Relaxed structures from a DFT study of one Pt atom on free-standing monolayer 1T-SnS2 with one S vacancy in the upper face

They can include metastable forms and reference structures, such as a clean host or a free molecule. Learned potentials proposed many of the starting structures, and made any amorphous part.

A slab (PtS31Sn16), relaxed in r2SCAN+rVV10:
48
Lattice="14.6204 0 0 -7.3102 12.6617 0 0 0 17" pbc="T T F"
S -5.452 11.654 6.809
S 3.834 2.22 6.871
S 7.32 8.256 6.925
S 5.242 11.543 6.851
S 0.043 2.156 6.985
S -3.653 8.423 7.036
S -0.032 8.434 7.026
S -1.833 11.632 6.988
S 7.411 2.154 7.106
S -1.851 5.243 7.096
S 1.822 5.272 7.062
S 5.518 5.324 7.119
S 3.626 8.427 7.096
S 1.781 11.652 7.077
S 9.188 5.25 7.169
S 11.141 2.011 7.361
Sn 7.209 10.546 7.713
Sn 1.977 1.233 8.123
Sn -3.612 10.553 8.433
Sn 5.528 1.088 8.46
Sn -0.013 4.194 8.53
Sn 3.667 4.275 8.514
Sn -1.817 7.369 8.521
Sn 1.795 7.379 8.524
Sn -0.018 10.543 8.491
Sn 3.559 10.566 8.539
Sn 9.163 1.063 8.645
Sn 7.34 4.246 8.606
Sn 5.434 7.401 8.616
Sn 9.181 7.386 8.595
Sn 11.015 4.181 8.672
Sn 12.93 0.929 9.003
S 3.47 0.065 9.779
S 1.856 3.065 9.898
S -1.82 9.524 9.946
S 5.453 3.159 9.974
S -3.616 6.345 10.046
S 0.005 6.321 9.985
S 3.61 6.285 10.035
S 1.737 9.478 9.981
S -0.101 12.653 9.985
S 9.119 3.178 10.11
S 7.308 6.394 10.052
S -5.188 9.494 10.105
Pt 7.28 10.06 10.146
S -1.764 3.313 10.174
S 5.138 9.43 10.191
S 3.452 12.532 10.167

A slab (PtS31Sn16), relaxed in r2SCAN+rVV10:
48
Lattice="14.6204 0 0 -7.3102 12.6617 0 0 0 17" pbc="T T F"
S 3.817 2.26 6.842
S -3.655 8.159 6.781
S 7.261 8.226 6.842
S -1.583 11.747 6.78
S 7.46 2.101 6.992
S 0.141 2.531 6.963
S 9.22 5.151 6.992
S 5.487 5.273 7.014
S 5.188 11.275 6.966
S -6.514 12.202 7.027
S 11.257 1.942 7.103
S -1.751 5.261 7.123
S 0.033 8.422 7.051
S 1.88 11.547 7.124
Pt 13.331 0.744 7.195
S 1.856 5.316 7.175
S 3.634 8.397 7.176
Sn -3.776 10.621 7.937
Sn 2.036 1.361 8.245
Sn 7.149 10.217 8.246
Sn 5.561 1.035 8.362
Sn 9.194 7.328 8.363
Sn -1.888 7.437 8.437
Sn -0.074 10.579 8.436
Sn 9.245 1.015 8.509
Sn 11.054 4.148 8.509
Sn 7.375 4.183 8.452
Sn 3.726 4.28 8.53
Sn 5.466 7.294 8.531
Sn 1.803 7.4 8.619
Sn -0.003 4.329 8.72
Sn 3.56 10.5 8.724
S 3.572 0.132 9.717
S 8.981 9.502 9.719
S -2.064 9.633 9.694
S 7.294 0.01 9.922
Sn 13.212 0.813 9.887
S 5.53 3.123 9.894
S 9.217 3.12 9.943
S 7.371 6.312 9.894
S 10.949 6.34 9.922
S 1.866 3.144 10.019
S 5.521 9.471 10.02
S 3.692 6.309 10.075
S -0.059 6.458 10.075
S 1.687 9.483 10.076
S -1.837 3.31 10.219
S 3.524 12.598 10.22

A slab (PtS31Sn16), relaxed in r2SCAN+rVV10:
48
Lattice="14.6204 0 0 -7.3102 12.6617 0 0 0 17" pbc="T T F"
S -0.003 2.145 7
S -5.455 11.591 6.997
S 5.45 11.592 6.998
S 3.651 2.11 7.066
S 7.308 2.112 7.077
S 10.964 2.11 7.067
S -1.833 5.279 7.069
S 1.829 5.28 7.068
S 5.481 5.277 7.077
S 9.135 5.277 7.077
S -3.657 8.437 7.069
S -0.003 8.442 7.066
S 3.652 8.438 7.069
S 7.308 8.442 7.065
S -1.825 11.61 7.069
S 1.821 11.609 7.069
Sn 1.81 1.047 8.466
Sn 12.806 1.048 8.467
Sn 5.479 1.053 8.539
Sn 9.136 1.052 8.539
Sn -0.002 4.216 8.521
Sn 3.65 4.223 8.537
Sn 7.308 4.221 8.54
Sn 10.967 4.223 8.538
Sn -1.828 7.389 8.532
Sn 1.824 7.389 8.532
Sn 5.477 7.389 8.539
Sn 9.138 7.389 8.54
Sn -0.002 10.55 8.532
Sn -3.662 10.555 8.52
Sn 3.658 10.556 8.52
Sn 7.308 10.569 8.461
S 7.308 0.002 10.002
S -1.819 3.154 9.987
S 1.815 3.154 9.986
S 5.477 3.165 9.998
S 9.139 3.165 9.998
S -0.002 6.327 9.99
S 3.654 6.331 10.002
S 7.307 6.335 9.998
S 10.962 6.331 10.002
S -5.492 9.514 9.985
S -1.834 9.5 9.991
S 1.829 9.5 9.99
S 5.487 9.514 9.985
S -3.674 12.66 9.986
S 3.669 12.66 9.987
Pt 7.308 12.659 9.991

A slab (PtS31Sn16), relaxed in r2SCAN+rVV10:
48
Lattice="14.6204 0 0 -7.3102 12.6617 0 0 0 17" pbc="T T F"
S -0.005 2.223 6.865
S -5.388 11.553 6.865
S 5.389 11.55 6.865
S -0.002 8.442 7.016
S 7.307 2.137 7.118
S -1.874 5.265 7.069
S 1.871 5.265 7.07
S 5.502 5.263 7.119
S 9.114 5.264 7.118
S -3.69 8.41 7.069
S 3.685 8.41 7.069
S -1.817 11.653 7.07
S 1.814 11.652 7.068
S 3.613 2.089 7.216
S 11 2.089 7.212
S 7.309 8.486 7.213
Pt -0.001 0.002 7.96
Sn -0.001 4.162 8.441
Sn -3.709 10.582 8.441
Sn 3.705 10.584 8.441
Sn -1.822 7.393 8.493
Sn 1.818 7.392 8.493
Sn -0.001 10.542 8.492
Sn 5.518 1.053 8.591
Sn 9.097 1.053 8.59
Sn 7.309 4.221 8.618
Sn 3.67 4.257 8.592
Sn 10.947 4.257 8.589
Sn 5.458 7.356 8.59
Sn 9.157 7.355 8.59
Sn 2.025 1.171 8.891
Sn 12.592 1.174 8.883
Sn 7.309 10.322 8.884
S -0.003 6.306 9.929
S -1.853 9.511 9.93
S 1.848 9.511 9.929
S -3.639 6.343 10.036
S 3.635 6.343 10.037
S -0.001 12.642 10.036
S 5.48 3.166 10.068
S 9.138 3.166 10.066
S -1.822 3.28 10.132
S 1.818 3.282 10.135
S 7.307 6.332 10.067
S -5.383 9.447 10.133
S 5.379 9.447 10.132
S -3.561 12.599 10.135
S 3.559 12.6 10.131

A slab (PtS31Sn16), relaxed in r2SCAN+rVV10:
48
Lattice="14.6204 0 0 -7.3102 12.6617 0 0 0 17" pbc="T T F"
S 0.211 1.573 6.099
S -5.046 11.186 6.36
S 4.081 2.276 6.535
S 5.638 5.448 7.005
S -1.587 11.536 6.954
Sn 2.193 0.823 7.124
S -3.497 8.174 7.075
S 7.36 8.462 7.1
S 7.485 2.178 7.236
S 0.049 8.322 7.235
S 3.682 8.578 7.202
S 5.295 11.964 7.215
S 1.669 5.179 7.305
S 9.205 5.232 7.34
S 1.899 11.741 7.396
S -1.823 5.066 7.519
S 11.044 2.088 7.933
Pt 14.148 0.772 8.234
Sn 3.795 4.336 8.179
Sn -3.549 10.467 8.219
Sn 5.508 1.031 8.327
Sn 7.424 10.688 8.478
Sn 9.154 7.445 8.605
Sn 5.527 7.546 8.605
Sn 7.264 4.298 8.681
Sn -1.794 7.356 8.745
Sn 1.908 7.419 8.67
Sn 0.063 10.536 8.661
Sn 3.737 10.677 8.784
Sn 8.994 1.107 9.003
Sn -0.143 4.264 9.089
Sn 10.816 4.279 9.127
S 3.373 0.109 9.326
S 1.066 2.208 9.383
S 5.203 3.137 9.845
S -5.227 9.566 9.925
Sn 12.42 1.243 9.993
S 3.736 6.282 9.966
S -1.861 9.568 10.001
S 7.015 0.047 10.136
S 7.265 6.427 10.091
S 5.572 9.59 10.122
S 1.892 9.482 10.163
S 0.083 6.393 10.313
S -3.725 6.506 10.265
S 8.807 3.262 10.429
S 3.211 12.539 10.701
S -2.01 3.54 10.901

A slab (PtS31Sn16), relaxed in r2SCAN+rVV10:
48
Lattice="14.6204 0 0 -7.3102 12.6617 0 0 0 17" pbc="T T F"
S 0.089 2.469 6.337
S 1.956 5.478 6.643
S 3.613 2.085 6.738
S -1.9 5.349 6.737
S 7.313 8.265 6.68
S -5.557 11.574 6.703
S 9.182 5.189 6.819
S 5.519 5.256 6.775
S -3.687 8.468 6.797
S 0 8.532 6.784
S 3.747 8.584 6.848
S -1.84 11.616 6.804
S 7.348 2.085 6.873
S 1.866 11.643 6.943
S 11.151 1.928 7.089
S 5.574 11.796 7.079
Sn 0.106 4.362 7.942
Sn 1.497 1.161 8.018
Sn 7.322 10.322 8.004
Pt 13.289 1.186 8.11
Sn 3.657 4.215 8.164
Sn 9.181 7.308 8.246
Sn -1.822 7.425 8.228
Sn 1.856 7.464 8.218
Sn -3.694 10.613 8.24
Sn 5.38 1.065 8.267
Sn 7.316 4.18 8.287
Sn 11.014 4.154 8.289
Sn 5.468 7.344 8.261
Sn -0.019 10.585 8.316
Sn 9.157 1.059 8.435
Sn 3.682 10.613 8.451
S 1.784 3.258 9.548
S 3.414 0.048 9.629
S -1.587 3.082 9.556
S 0.016 6.314 9.602
S 9.065 9.523 9.648
S 5.431 3.186 9.712
S -3.613 6.301 9.726
S 3.657 6.328 9.688
S 7.324 6.328 9.711
S -1.882 9.511 9.723
S 7.178 0.02 9.778
S 9.15 3.202 9.82
S 1.803 9.444 9.775
S 5.611 9.512 9.756
S 3.257 12.448 10.191
Sn 12.96 0.593 10.663

A slab (PtS31Sn16), relaxed in r2SCAN+rVV10:
48
Lattice="14.6204 0 0 -7.3102 12.6617 0 0 0 17" pbc="T T F"
S -0.178 2.297 6.732
S -5.412 11.362 6.733
S 3.825 2.211 6.926
S -1.853 5.31 7.166
S 1.851 5.322 7.208
S 9.106 5.26 7.221
S -3.64 8.406 7.166
S 0.039 8.466 7.247
S -1.778 11.607 7.208
S 7.321 2.09 7.284
S 11.039 2.054 7.336
S 5.469 5.298 7.284
S 3.684 8.473 7.332
S 7.296 8.537 7.336
S 1.868 11.619 7.332
S 5.487 11.612 7.299
Sn 1.768 1.023 7.36
Sn -0.023 4.229 8.563
Sn -3.661 10.53 8.563
Sn 5.434 1.014 8.676
Sn 3.593 4.203 8.676
Sn 7.286 4.209 8.706
Sn 10.957 4.217 8.667
Sn -1.818 7.394 8.667
Sn 1.839 7.411 8.748
Sn 9.128 7.385 8.666
Sn 0.025 10.552 8.748
Sn 12.975 1.033 8.833
Sn 9.176 1.061 8.785
Sn 5.504 7.42 8.784
Sn 3.709 10.585 8.81
Sn 7.38 10.724 8.833
Pt 0.88 0.51 9.659
S 1.65 2.925 9.926
S -3.955 12.632 9.926
S 5.362 3.098 10.121
S -1.808 3.264 10.121
S -0.006 6.303 10.116
S 10.963 6.332 10.116
S -5.39 9.468 10.121
S -1.856 9.509 10.116
S 7.251 0.008 10.2
S 9.115 3.191 10.187
S 3.63 6.279 10.199
S 7.318 6.302 10.187
S 1.84 9.506 10.232
S 11.035 0.032 10.268
S 5.543 9.544 10.268

A slab (PtS31Sn16), relaxed in r2SCAN+rVV10:
48
Lattice="14.6204 0 0 -7.3102 12.6617 0 0 0 17" pbc="T T F"
S 10.821 2.19 6.912
S 0.124 2.255 6.928
S 5.419 11.436 6.932
Pt 12.836 1.038 6.973
S 7.316 2.104 7.039
S 3.777 2.176 6.962
S 9.145 5.272 7.037
S 7.313 8.298 6.956
S -3.665 8.44 7.03
S -5.548 11.642 6.981
S -1.832 11.615 7.032
S -1.803 5.267 7.054
S 1.869 5.299 7.075
S 5.502 5.263 7.054
S 0.004 8.439 7.059
S 3.657 8.397 7.075
S 1.845 11.589 7.057
Sn 1.951 1.172 8.296
Sn 7.271 10.382 8.285
Sn 5.531 1.064 8.494
Sn 9.199 1.061 8.486
Sn 0.018 4.232 8.545
Sn 3.69 4.246 8.527
Sn 7.339 4.203 8.509
Sn 10.991 4.162 8.482
Sn 5.477 7.342 8.525
Sn 9.156 7.338 8.492
Sn -1.826 7.383 8.506
Sn 1.837 7.381 8.534
Sn 3.654 10.531 8.546
Sn -3.676 10.562 8.458
Sn 0.002 10.55 8.508
Sn 13.255 0.791 9.526
S 3.578 0.032 9.895
S 9.069 9.546 9.89
S 7.33 0 9.961
S 1.873 3.144 9.971
S 5.499 3.151 9.979
S 9.149 3.16 9.977
S 0.007 6.34 9.992
S 3.673 6.322 10.02
S 7.331 6.324 9.977
S 10.975 6.311 9.957
S -1.863 9.515 9.956
S 1.823 9.485 9.993
S 5.529 9.472 9.966
S -1.809 3.236 10.087
S 3.604 12.609 10.088

A slab (PtS31Sn16), relaxed in r2SCAN+rVV10:
48
Lattice="14.6204 0 0 -7.3102 12.6617 0 0 0 17" pbc="T T F"
S -0.223 2.3 6.386
S 5.548 11.51 7.05
S -2.055 5.346 7.088
S 2.04 5.263 7.111
S 7.314 8.187 7.105
S 10.886 2.143 7.246
S 3.681 8.43 7.239
S -0.012 8.468 7.183
S -5.499 11.582 7.235
S 1.81 11.606 7.24
S -3.691 8.436 7.255
S -1.857 11.612 7.314
S 3.6 2.054 7.433
S 7.293 2.063 7.37
S 5.429 5.129 7.393
S 9.143 5.157 7.365
Sn -0.029 4.231 7.909
Sn 12.94 1.09 8.146
Sn 7.315 10.268 8.36
Sn -1.813 7.35 8.665
Sn 5.45 7.291 8.725
Sn 9.159 7.285 8.741
Sn 1.809 7.366 8.656
Sn 0.011 10.519 8.708
Sn 3.637 10.558 8.69
Sn 1.901 0.908 8.806
Sn 9.176 1.008 8.807
Sn -3.625 10.479 8.758
Sn 5.508 1.019 8.857
Sn 7.301 4.155 8.856
Sn 10.999 4.159 8.878
Sn 3.579 4.157 8.96
Pt -0.033 2.335 9.705
S 0.008 6.112 9.876
S 5.593 9.565 10.05
S 3.791 12.637 10.05
S 9.03 9.522 10.095
S 7.297 6.348 10.226
S -3.648 6.364 10.216
S 3.64 6.393 10.225
S -1.8 9.426 10.185
S 1.839 9.459 10.154
S 0.025 12.58 10.25
S 5.486 3.109 10.342
S 9.131 3.106 10.299
S -3.668 12.546 10.287
S -1.873 3.498 10.51
S 1.867 3.437 10.614

A slab (PtS31Sn16), relaxed in r2SCAN+rVV10:
48
Lattice="14.6204 0 0 -7.3102 12.6617 0 0 0 17" pbc="T T F"
S -0.006 1.799 6.585
S -5.286 11.324 6.807
S 5.274 11.324 6.808
S 3.773 2.263 7.043
S 10.834 2.264 7.044
S 7.304 2.151 7.215
S -3.638 8.323 7.244
S 3.625 8.323 7.244
S -1.79 11.597 7.156
S 1.777 11.598 7.156
S -0.007 8.394 7.293
S -1.746 5.279 7.408
S 1.732 5.279 7.407
S 5.452 5.28 7.355
S 9.156 5.28 7.356
S 7.304 8.502 7.402
Sn 2.005 0.81 7.862
Sn 12.603 0.812 7.86
Sn 5.488 1.041 8.62
Sn 9.119 1.041 8.621
Sn -3.659 10.504 8.564
Sn 3.647 10.505 8.565
Sn -0.006 10.564 8.659
Sn 3.589 4.198 8.818
Sn 7.304 4.221 8.771
Sn 11.018 4.198 8.819
Sn -1.865 7.45 8.795
Sn 1.852 7.45 8.794
Sn 5.483 7.39 8.807
Sn 9.124 7.39 8.808
Sn 7.304 10.683 8.845
Pt -0.006 1.933 9.015
Sn -0.007 4.573 9.089
S 3.467 0.055 9.852
S 11.141 0.056 9.851
S 7.304 0.021 10.117
S -1.864 9.604 10.149
S 1.852 9.604 10.149
S 5.452 3.08 10.176
S 9.155 3.08 10.176
S -5.356 9.489 10.196
S 5.344 9.489 10.196
S -1.741 3.141 10.3
S 1.728 3.142 10.3
S -3.64 6.315 10.27
S 3.627 6.315 10.268
S 7.304 6.3 10.272
S -0.006 6.615 10.415
